Relaxed surfaces of CuNi3O6 (Cmmm)

Miller indices refer to the conventional cell with roughly a = 7.2 Å, b = 9.3 Å, c = 2.9 Å. A slab's termination, or an adsorbate's site, needn't be the most stable one. Unless it was free, the lattice is the bulk crystal's, which may come from another functional.

A (331) slab (7 Cu, 21 Ni and 42 O atoms, net moment 2.9 μB), relaxed in r2SCAN with the first 25 atoms held:
70
Lattice="5.7957 0 0 1.7535 10.152 0 0 0 24.7092" pbc="T T F"
O 5.527 1.31 10.511
O 6.403 6.123 10.917
Ni 0.877 2.694 10.985
Cu 1.753 7.77 10.985
O 2.9 9.417 11.054
O 2.022 4.078 11.46
O 3.583 0.535 11.705
Ni 3.775 3.885 11.758
O 3.966 7.235 11.811
Ni 4.651 8.961 11.758
O 5.527 3.692 12.056
Cu 0 0 12.53
Ni 0.877 5.076 12.53
O 6.403 8.505 12.461
O 1.146 1.647 12.599
O 2.022 6.46 13.004
O 3.583 2.917 13.25
Ni 2.898 1.191 13.303
Ni 3.775 6.267 13.303
O 3.966 9.617 13.356
O 5.527 6.074 13.601
O 4.65 0.735 14.006
Cu 5.796 2.382 14.075
O 1.146 4.029 14.144
Ni 6.672 7.458 14.075
O 5.465 3.774 7.078
O 1.575 7 7.055
O 4.048 0.39 7.304
Ni 6.593 5.462 7.296
Ni 4.957 1.875 7.382
O 0.782 1.305 7.829
O 2.358 4.612 7.838
Cu 1.744 2.886 8.042
Ni 2.604 7.995 8.043
O 3.754 9.383 8.337
O 5.166 5.991 8.385
Ni 5.516 9.431 8.645
O 3.879 2.579 8.693
Ni 4.662 4.25 8.675
O 7.257 9.184 8.962
Ni 0.909 0.304 9.429
O 6.353 3.73 9.496
O 2.86 6.942 9.536
Cu 1.808 5.265 9.616
O 2.027 1.696 9.945
O 5.329 8.335 10.108
Ni 3.766 1.537 10.219
Ni 4.679 6.591 10.179
O 3.953 4.874 10.254
O 2.001 8.831 14.605
O 3.538 5.276 14.747
Ni 2.867 3.572 14.843
O 2.138 1.817 14.916
Ni 3.754 8.656 14.894
O 5.491 8.464 15.048
O 4.675 3.227 15.497
Cu 5.766 4.866 15.553
Ni 6.627 9.761 15.716
O 1.188 6.444 15.759
Ni 2.07 0.74 16.288
Ni 2.945 6.085 16.353
O 3.589 7.826 16.491
O 0.354 0.661 16.573
O 2.376 4.136 16.615
O 3.735 0.699 16.738
Ni 5.015 2.068 16.848
O 1.074 3.93 16.926
Cu 5.556 7.278 16.899
O 4.657 5.708 16.969
O 6.609 8.663 17.159

A (311) slab (6 Cu, 18 Ni and 36 O atoms, net moment 1.7 μB), relaxed in r2SCAN with the first 25 atoms held:
60
Lattice="6.4538 0 0 -0.9233 8.0611 0 0 0 26.2843" pbc="T T F"
O 0.72 5.536 10.928
O 4.361 5.584 11.173
Ni 0.566 0.612 11.438
Ni 3.793 0.612 11.438
O 2.302 3.7 11.703
O 5.943 3.748 11.948
O 2.14 0.93 12.225
Ni -0.52 5.571 12.312
Cu 2.707 5.571 12.312
O 4.197 2.15 12.398
O -0.529 7.393 12.675
O 3.112 7.441 12.92
Ni 2.544 2.468 13.185
Ni 5.771 2.468 13.185
O 1.053 5.557 13.451
O 4.694 5.605 13.695
O 0.891 2.786 13.973
O 2.948 4.007 14.145
Cu 1.458 7.427 14.059
Ni 4.685 7.427 14.059
O 5.599 1.189 14.423
O 2.786 1.237 14.667
Ni 1.295 4.325 14.933
Ni 4.522 4.325 14.933
O -0.196 7.414 15.198
O 0.369 1.812 7.779
Cu 0.298 0.023 8.055
O 4.957 0.071 8.237
O 2.065 0.081 8.395
Ni 1.998 1.916 8.843
Cu 5.254 1.856 8.879
O -0.68 6.458 8.852
O 1.922 3.721 9.161
O 5.549 3.587 9.472
Ni 0.891 6.85 9.705
Ni 4.161 6.839 9.706
O 3.606 1.883 9.842
O 0.772 1.908 10.281
O 2.479 7.146 10.459
Ni 0.721 3.699 10.552
Cu 3.966 3.705 10.583
O 5.439 0.35 10.725
O 3.497 7.413 15.493
O -0.35 4.65 15.716
Ni 4.364 1.19 15.8
Cu 1.034 1.276 15.751
O 1.721 5.842 15.892
O 4.371 3.012 16.166
O 1.447 3.084 16.361
Ni 0.049 6.152 16.648
Ni 3.319 6.034 16.701
O 5.925 1.142 16.92
O 3.027 1.211 17.114
Ni 2.946 3.111 17.273
O 4.907 6.241 17.516
O 3.015 4.718 17.817
O 0.49 7.358 18.048
Ni 5.136 7.936 18.195
Ni 2.077 8.032 18.355
O 4.529 0.068 19.044

A (100) slab (6 Cu, 18 Ni and 36 O atoms, net moment 2.6 μB), relaxed in r2SCAN with the first 28 atoms held:
60
Lattice="2.8391 0 0 0 18.709 0 0 0 24.4077" pbc="T T F"
O 0 1.205 10.493
O 0 8.15 10.493
O 0 10.559 10.493
O 0 17.504 10.493
Ni 1.42 2.339 10.882
Ni 1.42 7.016 10.882
Ni 1.42 11.693 10.882
Ni 1.42 16.37 10.882
O 0 3.473 11.271
O 0 5.882 11.271
O 0 12.827 11.271
O 0 15.236 11.271
Cu 0 0 12.593
O 1.42 1.42 12.593
Ni 0 4.677 12.593
O 1.42 7.934 12.593
Cu 0 9.354 12.593
O 1.42 10.775 12.593
Ni 0 14.032 12.593
O 1.42 17.289 12.593
O 0 3.473 13.915
O 0 5.882 13.915
O 0 12.827 13.915
O 0 15.236 13.915
Ni 1.42 2.339 14.305
Ni 1.42 7.016 14.305
Ni 1.42 11.693 14.305
Ni 1.42 16.37 14.305
O 0 12.794 6.826
O 0 15.211 6.905
Ni 1.42 11.863 7.505
Ni 1.42 16.176 7.54
O 0 1.1 7.681
O 0 8.241 7.688
Ni 1.42 2.202 7.782
Ni 1.42 7.14 7.781
O 0 10.689 7.804
O 0 17.356 7.813
Ni 0 9.424 9.1
Ni 0 18.633 9.099
O 1.42 3.333 9.181
O 1.42 5.996 9.168
O 1.42 12.701 9.227
O 1.42 15.368 9.23
Cu 0 4.669 9.333
Cu 0 14.028 9.302
O 0 1.224 14.761
O 0 17.486 14.761
O 0 8.144 15.256
Ni 1.42 9.353 15.282
O 0 10.559 15.258
Cu 0 4.568 15.926
Cu 0 14.139 15.924
O 1.42 3.319 15.967
O 1.42 5.77 16.02
O 1.42 12.935 16.015
O 1.42 15.388 15.967
Ni 0 0 16.083
O 0 0.651 17.779
O 0 18.059 17.78

A (150) slab (7 Cu, 21 Ni and 42 O atoms, net moment 2.8 μB), relaxed in r2SCAN with the first 38 atoms held:
70
Lattice="2.8391 0 0 0 17.7405 0 0 0 30.0365" pbc="T T F"
Cu 0 4.535 12.049
O 0 9.429 11.961
Ni 1.42 13.405 12.049
O 0 17.381 12.138
O 1.42 15.298 12.484
O 0 6.879 12.658
Ni 0 1.233 12.952
Ni 1.42 10.103 12.952
O 0 13.328 13.246
O 1.42 4.909 13.419
O 0 2.826 13.765
Ni 1.42 6.802 13.854
O 0 10.778 13.943
Cu 0 15.672 13.854
O 1.42 8.695 14.289
O 0 0.276 14.462
Ni 1.42 3.5 14.756
Ni 0 12.371 14.756
O 0 6.725 15.051
O 1.42 16.047 15.224
O 0 13.963 15.57
Ni 1.42 0.199 15.659
O 0 4.175 15.748
Cu 0 9.069 15.659
O 1.42 2.092 16.094
O 0 11.413 16.267
Ni 0 5.768 16.561
Ni 1.42 14.638 16.561
O 0 0.122 16.855
O 1.42 9.444 17.029
O 0 7.36 17.375
Cu 0 2.466 17.463
Ni 1.42 11.337 17.463
O 0 15.313 17.552
O 1.42 13.229 17.898
O 0 4.81 18.072
Ni 1.42 8.035 18.366
Ni 0 16.905 18.366
O 1.42 0.378 7.419
Cu 0 0.626 8.531
O 0 2.781 9.125
O 1.42 10.676 9.376
Ni 0 14.628 9.515
O 1.42 0.738 9.787
O 0 16.328 9.922
Ni 1.42 2.538 10.285
Cu 0 11.125 10.44
O 1.42 4.321 10.845
O 0 13.448 10.81
Ni 1.42 16.862 11.051
Ni 0 7.849 11.18
O 0 2.249 11.45
O 1.42 11.531 11.655
O 1.42 2.669 18.633
O 0 11.186 18.699
Cu 0 13.421 19.131
Ni 1.42 4.451 19.252
O 0 8.499 19.505
O 0 0.563 19.595
O 0 15.935 19.993
Ni 1.42 1.614 20.144
Ni 0 10.158 20.194
O 1.42 13.473 20.366
O 0 4.041 20.529
O 0 2.682 20.951
Ni 1.42 15.297 21.002
O 0 11.227 21.637
Ni 1.42 12.415 21.968
O 0 14.869 22.261
O 0 13.522 22.697

A (331) slab (7 Cu, 21 Ni and 42 O atoms, net moment 4.7 μB), relaxed in r2SCAN with the first 26 atoms held:
70
Lattice="5.7957 0 0 1.7535 10.152 0 0 0 24.9543" pbc="T T F"
O 0.268 1.072 10.634
Ni 2.021 0.879 10.932
Ni 2.898 5.955 10.932
O 3.583 7.681 10.879
O 2.213 4.229 10.985
O 3.774 0.686 11.23
O 4.65 5.499 11.636
Ni 4.919 2.07 11.705
Cu 5.796 7.146 11.705
O 6.942 8.793 11.773
O 6.064 3.454 12.179
O 3.583 10.064 12.424
Ni 2.021 3.261 12.477
O 2.213 6.611 12.53
Ni 2.898 8.337 12.477
O 3.774 3.068 12.775
Ni 4.919 4.452 13.25
O 4.65 7.881 13.181
Cu 5.796 9.528 13.25
O 5.188 1.024 13.318
O 6.064 5.837 13.724
Ni 1.144 0.567 14.022
O 1.83 2.294 13.969
Ni 2.021 5.643 14.022
O 2.213 8.993 14.075
O 3.774 5.45 14.32
O 1.081 1.7 7.199
O 2.036 6.685 7.462
O 3.418 3.045 7.707
O 5.271 6.625 7.665
Cu 0.523 0.102 7.825
Ni 2.915 1.323 7.8
O 4.012 9.706 7.808
Ni 3.624 6.361 7.876
O 4.69 0.864 8.356
Cu 5.757 2.477 8.549
Ni 6.613 7.408 8.579
O 1.032 3.958 8.793
O 2.003 8.86 9.016
O 3.565 5.331 9.3
Ni 2.848 3.576 9.352
Ni 3.791 8.711 9.38
O 2.254 1.865 9.489
O 5.521 8.501 9.651
O 4.646 3.134 10.009
Cu 5.816 4.73 10.216
O 1.112 6.365 10.227
Ni 6.659 9.855 10.162
O 2.928 0.181 14.722
Cu 4.025 1.841 14.72
Ni 4.923 6.805 14.811
O 5.189 3.431 14.884
O 6.05 8.189 15.239
O 1.849 4.615 15.414
Ni 1.108 2.97 15.572
Ni 2.011 7.955 15.582
O 0.403 1.187 15.65
O 3.764 7.764 15.892
O 2.975 2.598 16.254
Ni 4.875 9.137 16.311
Cu 4.03 4.303 16.369
O 5.24 5.804 16.418
Ni 0.276 0.072 16.998
Ni 1.148 5.349 17.037
O 1.601 7.067 17.055
O 6.321 3.603 17.19
O 4.352 0.013 17.26
O 3.7 10.023 17.446
Ni 3.081 1.345 17.544
O 2.751 4.836 17.742

A (310) slab (5 Cu, 15 Ni and 30 O atoms, net moment 0.2 μB), relaxed in r2SCAN with the first 18 atoms held:
50
Lattice="2.8391 0 0 0 14.4431 0 0 0 25.2236" pbc="T T F"
O 0 6.028 10.505
O 1.42 1.38 10.732
O 0 10.756 10.856
Ni 0 4.544 11.503
Ni 1.42 11.766 11.503
O 0 12.775 12.15
O 1.42 7.708 12.275
O 0 3.06 12.502
Ni 1.42 1.866 12.612
Cu 0 9.088 12.612
O 0 0.673 12.721
O 1.42 10.468 12.948
O 0 5.401 13.073
Ni 1.42 6.411 13.72
Ni 0 13.632 13.72
O 0 7.42 14.367
O 1.42 2.353 14.492
O 0 12.149 14.719
Ni 0 0.868 7.564
O 0 13.591 7.6
O 1.42 4.777 7.757
O 0 9.027 7.806
O 0 2.553 7.869
Cu 0 5.867 8.182
Ni 1.42 12.544 8.208
O 0 11.373 8.261
O 1.42 6.993 8.597
Ni 1.42 3.214 8.892
Ni 0 9.869 9.241
O 0 3.61 9.983
O 1.42 13.224 10.07
O 0 8.426 10.328
Ni 1.42 7.237 10.442
Cu 0 0.079 10.485
Cu 0 3.709 14.593
Ni 1.42 10.971 14.828
O 1.42 5.022 14.983
O 0 0.147 15.263
O 0 9.827 15.476
Ni 1.42 1.137 15.975
Ni 0 8.003 16.141
O 0 3.559 16.638
O 0 2.192 16.943
Ni 1.42 5.174 16.852
O 0 6.368 17.015
O 1.42 11.805 17.15
Ni 1.42 9.906 17.21
Cu 0 13.051 17.195
O 1.42 14.28 17.36
O 0 8.87 17.793

A (100) slab (3 Cu, 9 Ni and 18 O atoms, net moment 1.9 μB), relaxed in r2SCAN with the first 16 atoms held:
30
Lattice="2.8391 0 0 0 9.3545 0 0 0 23.0858" pbc="T T F"
O 0 3.404 5.64
O 0 5.95 5.64
Ni 1.42 2.447 6.283
Ni 1.42 6.907 6.283
O 0 1.263 6.558
O 0 8.091 6.558
Ni 0 0 7.863
O 1.42 3.331 7.973
Cu 0 4.677 8.033
O 1.42 6.023 7.973
O 0 1.205 9.243
O 0 8.15 9.243
Ni 1.42 2.339 9.632
Ni 1.42 7.016 9.632
O 0 3.473 10.021
O 0 5.882 10.021
Cu 0 0 11.297
Ni 0 4.677 11.326
O 1.42 1.364 11.426
O 1.42 7.991 11.426
O 0 3.441 12.58
O 0 5.913 12.58
Ni 1.42 2.41 13.114
Ni 1.42 6.945 13.114
O 0 1.207 14.032
O 0 8.147 14.032
Ni 1.42 0 14.05
O 1.42 3.47 14.715
Cu 0 4.677 14.654
O 1.42 5.884 14.715

A (100) slab (3 Cu, 9 Ni and 18 O atoms, net moment 1.7 μB), relaxed in r2SCAN with the first 14 atoms held:
30
Lattice="2.8391 0 0 0 9.3545 0 0 0 23.0858" pbc="T T F"
O 1.42 3.468 5.868
Cu 0 4.677 5.922
O 1.42 5.887 5.868
Ni 1.42 0 6.591
O 0 1.206 6.604
O 0 8.148 6.604
Ni 1.42 2.418 7.497
Ni 1.42 6.936 7.497
O 0 3.454 7.992
O 0 5.901 7.992
Cu 0 0 9.243
O 1.42 1.42 9.243
Ni 0 4.677 9.243
O 1.42 7.934 9.243
O 0 3.45 10.545
O 0 5.904 10.545
Ni 1.42 2.324 10.964
Ni 1.42 7.03 10.964
O 0 1.209 11.438
O 0 8.146 11.438
Cu 0 4.677 12.543
O 1.42 3.334 12.611
O 1.42 6.02 12.611
Ni 0 0 12.809
O 0 1.276 14.097
O 0 8.078 14.097
Ni 1.42 2.476 14.321
Ni 1.42 6.879 14.321
O 0 3.448 14.941
O 0 5.906 14.941

A (100) slab with F added as an adsorbate (9 Cu, 1 F, 27 Ni and 54 O atoms, net moment 6.4 μB), relaxed in r2SCAN with the first 48 atoms held:
91
Lattice="8.5174 0 0 0 9.3545 0 0 0 23.0858" pbc="T T F"
O 0 3.404 5.64
O 2.839 3.404 5.64
O 5.678 3.404 5.64
O 0 5.95 5.64
O 2.839 5.95 5.64
O 5.678 5.95 5.64
Ni 1.42 2.447 6.283
Ni 4.259 2.447 6.283
Ni 7.098 2.447 6.283
Ni 1.42 6.907 6.283
Ni 4.259 6.907 6.283
Ni 7.098 6.907 6.283
O 0 1.263 6.558
O 2.839 1.263 6.558
O 5.678 1.263 6.558
O 0 8.091 6.558
O 2.839 8.091 6.558
O 5.678 8.091 6.558
Ni 0 0 7.863
Ni 2.839 0 7.863
Ni 5.678 0 7.863
O 1.42 3.331 7.973
O 4.259 3.331 7.973
O 7.098 3.331 7.973
Cu 0 4.677 8.033
Cu 2.839 4.677 8.033
Cu 5.678 4.677 8.033
O 1.42 6.023 7.973
O 4.259 6.023 7.973
O 7.098 6.023 7.973
O 0 1.205 9.243
O 2.839 1.205 9.243
O 5.678 1.205 9.243
O 0 8.15 9.243
O 2.839 8.15 9.243
O 5.678 8.15 9.243
Ni 1.42 2.339 9.632
Ni 4.259 2.339 9.632
Ni 7.098 2.339 9.632
Ni 1.42 7.016 9.632
Ni 4.259 7.016 9.632
Ni 7.098 7.016 9.632
O 0 3.473 10.021
O 2.839 3.473 10.021
O 5.678 3.473 10.021
O 0 5.882 10.021
O 2.839 5.882 10.021
O 5.678 5.882 10.021
Cu 0.005 0 11.311
Cu 2.839 0 11.286
Cu 5.673 0 11.311
Ni 0.045 4.677 11.324
Ni 2.839 4.677 11.319
Ni 5.633 4.677 11.324
O 1.427 1.376 11.43
O 4.251 1.376 11.43
O 7.098 1.353 11.414
O 1.427 7.978 11.43
O 4.251 7.978 11.43
O 7.098 8.001 11.414
O 0.022 3.44 12.578
O 2.839 3.449 12.598
O 5.656 3.44 12.578
O 0.022 5.915 12.578
O 2.839 5.906 12.598
O 5.656 5.915 12.578
Ni 1.432 2.421 13.133
Ni 4.247 2.421 13.133
Ni 7.098 2.365 13.073
Ni 1.432 6.934 13.133
Ni 4.247 6.934 13.133
Ni 7.098 6.99 13.073
Ni 1.437 0 13.946
Ni 4.241 0 13.946
O 0.114 1.256 13.898
O 5.564 1.256 13.898
O 0.114 8.099 13.898
O 5.564 8.099 13.898
O 2.839 1.23 14.019
O 2.839 8.124 14.019
Ni 7.098 0 14.538
Cu 5.688 4.677 14.639
Cu 8.508 4.677 14.639
O 1.419 3.47 14.714
O 4.259 3.47 14.714
O 7.098 3.459 14.688
Cu 2.839 4.677 14.657
O 1.419 5.884 14.714
O 4.259 5.884 14.714
O 7.098 5.895 14.688
F 7.098 0 16.304

A (100) slab with F added as an adsorbate (9 Cu, 1 F, 27 Ni and 54 O atoms, net moment 2.1 μB), relaxed in r2SCAN with the first 42 atoms held:
91
Lattice="8.5174 0 0 0 9.3545 0 0 0 23.0858" pbc="T T F"
O 1.42 3.468 5.868
O 4.259 3.468 5.868
O 7.098 3.468 5.868
Cu 0 4.677 5.922
Cu 2.839 4.677 5.922
Cu 5.678 4.677 5.922
O 1.42 5.887 5.868
O 4.259 5.887 5.868
O 7.098 5.887 5.868
Ni 1.42 0 6.591
Ni 4.259 0 6.591
Ni 7.098 0 6.591
O 0 1.206 6.604
O 2.839 1.206 6.604
O 5.678 1.206 6.604
O 0 8.148 6.604
O 2.839 8.148 6.604
O 5.678 8.148 6.604
Ni 1.42 2.418 7.497
Ni 4.259 2.418 7.497
Ni 7.098 2.418 7.497
Ni 1.42 6.936 7.497
Ni 4.259 6.936 7.497
Ni 7.098 6.936 7.497
O 0 3.454 7.992
O 2.839 3.454 7.992
O 5.678 3.454 7.992
O 0 5.901 7.992
O 2.839 5.901 7.992
O 5.678 5.901 7.992
Cu 0 0 9.243
Cu 2.839 0 9.243
Cu 5.678 0 9.243
O 1.42 1.42 9.243
O 4.259 1.42 9.243
O 7.098 1.42 9.243
Ni 0 4.677 9.243
Ni 2.839 4.677 9.243
Ni 5.678 4.677 9.243
O 1.42 7.934 9.243
O 4.259 7.934 9.243
O 7.098 7.934 9.243
O 0.011 5.916 10.499
O 2.828 5.916 10.499
O 5.678 5.919 10.483
O 2.841 3.486 10.629
O 5.678 3.481 10.627
O 8.516 3.486 10.629
Ni 1.42 7.04 10.907
Ni 4.258 7.021 10.897
Ni 7.099 7.021 10.897
Ni 1.42 2.32 11.031
Ni 4.258 2.314 11.03
Ni 7.099 2.314 11.03
O 2.844 8.137 11.383
O 5.678 8.124 11.395
O 8.513 8.137 11.383
O 0.001 1.189 11.47
O 2.838 1.189 11.47
O 5.678 1.182 11.472
O 4.268 5.991 12.443
O 7.088 5.991 12.443
O 1.42 6.059 12.504
Cu 0.002 4.647 12.581
Cu 2.837 4.647 12.581
Cu 5.678 4.619 12.573
O 1.42 3.285 12.741
O 4.256 3.265 12.737
O 7.1 3.265 12.737
Ni 2.843 9.261 12.79
Ni 5.678 9.26 12.803
Ni 8.514 9.261 12.79
O 2.867 7.934 14.044
O 8.49 7.934 14.044
O 0 1.116 14.123
O 2.839 1.116 14.123
O 5.678 1.116 14.129
O 5.678 7.932 14.073
Ni 1.42 6.727 14.24
Ni 4.259 6.733 14.175
Ni 7.098 6.733 14.175
Ni 1.42 2.275 14.45
O 2.849 5.528 14.438
O 8.507 5.528 14.438
Ni 4.257 2.276 14.45
Ni 7.099 2.276 14.45
O 5.678 5.551 14.468
O -0.001 3.132 15.198
O 2.84 3.132 15.198
O 5.678 3.136 15.196
F 1.42 7.085 15.958

A (100) slab (9 Cu, 27 Ni and 54 O atoms, net moment 3.6 μB), relaxed in r2SCAN with the first 48 atoms held:
90
Lattice="8.5174 0 0 0 9.3545 0 0 0 23.0858" pbc="T T F"
O 0 3.404 5.64
O 2.839 3.404 5.64
O 5.678 3.404 5.64
O 0 5.95 5.64
O 2.839 5.95 5.64
O 5.678 5.95 5.64
Ni 1.42 2.447 6.283
Ni 4.259 2.447 6.283
Ni 7.098 2.447 6.283
Ni 1.42 6.907 6.283
Ni 4.259 6.907 6.283
Ni 7.098 6.907 6.283
O 0 1.263 6.558
O 2.839 1.263 6.558
O 5.678 1.263 6.558
O 0 8.091 6.558
O 2.839 8.091 6.558
O 5.678 8.091 6.558
Ni 0 0 7.863
Ni 2.839 0 7.863
Ni 5.678 0 7.863
O 1.42 3.331 7.973
O 4.259 3.331 7.973
O 7.098 3.331 7.973
Cu 0 4.677 8.033
Cu 2.839 4.677 8.033
Cu 5.678 4.677 8.033
O 1.42 6.023 7.973
O 4.259 6.023 7.973
O 7.098 6.023 7.973
O 0 1.205 9.243
O 2.839 1.205 9.243
O 5.678 1.205 9.243
O 0 8.15 9.243
O 2.839 8.15 9.243
O 5.678 8.15 9.243
Ni 1.42 2.339 9.632
Ni 4.259 2.339 9.632
Ni 7.098 2.339 9.632
Ni 1.42 7.016 9.632
Ni 4.259 7.016 9.632
Ni 7.098 7.016 9.632
O 0 3.473 10.021
O 2.839 3.473 10.021
O 5.678 3.473 10.021
O 0 5.882 10.021
O 2.839 5.882 10.021
O 5.678 5.882 10.021
Cu 0.005 0 11.297
Cu 2.839 0 11.298
Cu 5.673 0 11.297
Ni 0.038 4.677 11.325
Ni 2.839 4.677 11.324
Ni 5.64 4.677 11.325
O 1.421 1.37 11.434
O 4.257 1.37 11.434
O 7.098 1.354 11.415
O 1.421 7.984 11.434
O 4.257 7.984 11.434
O 7.098 8 11.415
O 0.02 3.444 12.581
O 2.839 3.442 12.587
O 5.658 3.444 12.581
O 0.02 5.91 12.581
O 2.839 5.912 12.587
O 5.658 5.91 12.581
Ni 1.424 2.418 13.131
Ni 4.255 2.418 13.131
Ni 7.098 2.395 13.089
Ni 1.424 6.937 13.131
Ni 4.255 6.937 13.131
Ni 7.098 6.959 13.089
Ni 1.437 0 14.012
Ni 4.242 0 14.012
O 0.074 1.227 13.978
O 2.839 1.226 14.034
O 5.604 1.227 13.978
O 0.074 8.127 13.978
O 2.839 8.129 14.034
O 5.604 8.127 13.978
Ni 7.098 0 14.193
O 1.421 3.47 14.72
O 4.257 3.47 14.72
O 7.098 3.468 14.71
Cu 2.839 4.677 14.656
Cu 5.683 4.677 14.653
Cu 8.512 4.677 14.653
O 1.421 5.884 14.72
O 4.257 5.884 14.72
O 7.098 5.887 14.71

A (100) slab (3 Cu, 9 Ni and 18 O atoms), relaxed in RPBE with the first 17 atoms held:
30
Lattice="2.919 0 0 0 9.5048 0 0 0 24.7153" pbc="T T F"
O 1.46 1.246 5.931
O 1.46 8.258 5.931
Cu 0 0 6.013
O 0 3.39 7.051
O 0 6.115 7.051
Ni 1.46 2.357 7.577
Ni 1.46 7.148 7.577
O 0 1.258 8.068
O 0 8.247 8.068
Ni 0 0 9.345
O 1.46 3.365 9.345
Cu 0 4.752 9.345
O 1.46 6.14 9.345
O 0 1.229 10.695
O 0 8.275 10.695
Ni 1.46 2.376 11.108
Ni 1.46 7.129 11.108
O 0 3.515 11.518
O 0 5.989 11.518
Cu 0 0 12.806
O 1.46 1.354 12.942
Ni 0 4.752 12.854
O 1.46 8.151 12.942
O 0 3.537 14.186
O 0 5.967 14.186
Ni 1.46 2.45 14.62
Ni 1.46 7.055 14.62
O 0 1.73 15.625
O 0 7.775 15.625
Ni 0 0 15.688

A (100) slab (3 Cu, 9 Ni and 18 O atoms), relaxed in RPBE with the first 15 atoms held:
30
Lattice="2.919 0 0 0 9.5048 0 0 0 24.7153" pbc="T T F"
Ni 0 0 6.594
O 0 1.728 6.613
O 0 7.777 6.613
Ni 1.46 2.455 7.608
Ni 1.46 7.05 7.608
O 0 3.541 8.022
O 0 5.963 8.022
Cu 0 0 9.345
O 1.46 1.387 9.345
Ni 0 4.752 9.345
O 1.46 8.118 9.345
O 0 3.523 10.695
O 0 5.982 10.695
Ni 1.46 2.376 11.108
Ni 1.46 7.129 11.108
O 0 1.236 11.498
O 0 8.269 11.498
Ni 0 0 12.823
O 1.46 3.419 13.011
O 1.46 6.086 13.011
Cu 0 4.752 13.123
O 0 1.256 14.127
O 0 8.249 14.127
Ni 1.46 2.341 14.672
Ni 1.46 7.164 14.672
O 0 3.357 15.248
O 0 6.148 15.248
Cu 0 0 16.203
O 1.46 1.239 16.288
O 1.46 8.266 16.288

A (100) slab with H added as an adsorbate (9 Cu, 1 H, 27 Ni and 54 O atoms), relaxed in RPBE with the first 45 atoms held:
91
Lattice="8.7571 0 0 0 9.5048 0 0 0 24.7153" pbc="T T F"
Ni 0 0 6.594
Ni 2.919 0 6.594
Ni 5.838 0 6.594
O 0 1.728 6.613
O 2.919 1.728 6.613
O 5.838 1.728 6.613
O 0 7.777 6.613
O 2.919 7.777 6.613
O 5.838 7.777 6.613
Ni 1.46 2.455 7.608
Ni 4.379 2.455 7.608
Ni 7.298 2.455 7.608
Ni 1.46 7.05 7.608
Ni 4.379 7.05 7.608
Ni 7.298 7.05 7.608
O 0 3.541 8.022
O 2.919 3.541 8.022
O 5.838 3.541 8.022
O 0 5.963 8.022
O 2.919 5.963 8.022
O 5.838 5.963 8.022
Cu 0 0 9.345
Cu 2.919 0 9.345
Cu 5.838 0 9.345
O 1.46 1.387 9.345
O 4.379 1.387 9.345
O 7.298 1.387 9.345
Ni 0 4.752 9.345
Ni 2.919 4.752 9.345
Ni 5.838 4.752 9.345
O 1.46 8.118 9.345
O 4.379 8.118 9.345
O 7.298 8.118 9.345
O 0 3.523 10.695
O 2.919 3.523 10.695
O 5.838 3.523 10.695
O 0 5.982 10.695
O 2.919 5.982 10.695
O 5.838 5.982 10.695
Ni 1.46 2.376 11.108
Ni 4.379 2.376 11.108
Ni 7.298 2.376 11.108
Ni 1.46 7.129 11.108
Ni 4.379 7.129 11.108
Ni 7.298 7.129 11.108
O 0 1.242 11.509
O 2.915 1.242 11.501
O 5.842 1.242 11.502
O 0 8.279 11.506
O 2.919 8.274 11.493
O 5.838 8.274 11.493
Ni 0.001 0.013 12.843
Ni 2.894 0.003 12.817
Ni 5.865 0.003 12.817
O 1.464 6.118 12.93
O 7.295 6.118 12.93
Cu 0.001 4.781 12.982
O 4.379 6.105 12.952
O 4.38 3.432 13.069
O 1.458 3.45 13.085
O 7.302 3.45 13.085
Cu 2.922 4.77 13.117
Cu 5.837 4.77 13.117
O 2.909 1.245 14.141
O 5.853 1.245 14.141
O 0.002 1.291 14.138
O 0.001 8.245 14.136
O 2.91 8.248 14.127
O 5.849 8.248 14.127
Ni 1.462 7.127 14.627
Ni 4.38 7.136 14.623
Ni 7.298 7.127 14.626
Ni 1.491 2.326 14.733
Ni 4.381 2.313 14.709
Ni 7.271 2.326 14.733
O 2.919 6.08 15.146
O 5.84 6.08 15.146
O 0.001 6.041 15.152
O 2.937 3.292 15.351
O 5.825 3.292 15.352
H 0.003 4.258 15.495
O 0.002 3.265 15.586
Cu 0.002 9.416 16.201
Cu 2.925 9.411 16.212
Cu 5.836 9.411 16.212
O 1.478 1.135 16.304
O 4.381 1.146 16.303
O 7.283 1.135 16.304
O 1.462 8.168 16.279
O 4.38 8.17 16.276
O 7.299 8.168 16.279
